Computed properties of Ni9ZnIn2 (P4/mmm)

This crystal was derived from Ni9ZnGa2 (P4/mmm; itself a constructed crystal) by replacing Ga by In.

VASP relaxed the cell in PBEsol, with PBE PAW potentials (Ni, Zn, In_d), a 450 eV cutoff, Gaussian smearing of 0.1 eV. That geometry also served for r2SCAN (VASP). A copy was also relaxed with the machine-learned potential PET-OMat-S.

Computing times, on virtual CPUs of a shared Intel Xeon server
Method | k-points | One run
PBEsol (VASP) | 10×10×3 | not given
r2SCAN (VASP) | 10×10×3 | not given
PET-OMat-S | n/a | under 1 s on 1 CPU
PBEsol+DMFT (w2dynamics) | 10×10×4 | 15 min on 16 CPUs
One run is the wall time to compute the 12-atom cell from scratch, at fixed geometry with those k-points, plus any analysis of its bands, orbitals and charges, which differs between methods. DMFT's k-points and times are for primitive cells, which can have fewer atoms, and one run covers its bands and all the iterations of its loop.

The density of states is a broadened average over interpolated bands, and can be 20% or more from the value at the Fermi level itself. The spins were started parallel, and another order may lie lower.

The crystal is tetragonal (P4/mmm). Its primitive cell in POSCAR format:
Ni9ZnIn2
1.0
3.6472 0 0
0 3.6472 0
0 0 10.8027
Ni Zn In
9 1 2
Direct
0 0 0
0 0.5 0.5
0.5 0 0.5
0 0 0.3286
0 0 0.6714
0 0.5 0.154
0 0.5 0.846
0.5 0 0.154
0.5 0 0.846
0.5 0.5 0
0.5 0.5 0.3269
0.5 0.5 0.6731

At 0 K, PET-OMat-S finds no imaginary vibration in a supercell of 48 atoms.

Property | PBEsol | PET-OMat-S | r2SCAN
Formation energy (eV/atom) | −0.084 | −0.065 | n/a
Spin moment per atom (μB) | 0.22 | n/a | 0.27
Volume per atom (Å³) | 11.97 | 12.46 | n/a
Bulk modulus (GPa) | n/a | 161 | n/a
Density of states within 0.4 eV of E_F (states/eV per atom) | 1.19 | n/a | 0.79

It has no band gap in PBEsol, and the states at the Fermi level are mainly Ni d. Dynamical mean-field theory (PBEsol+DMFT in w2dynamics; U = 8.5 eV and J = 0.93 eV on Ni d) describes the paramagnet at 600 K. Such results depend on U and J. The paramagnet is a Fermi liquid. It has a mass enhancement of 1.9 and no large unscreened d moment.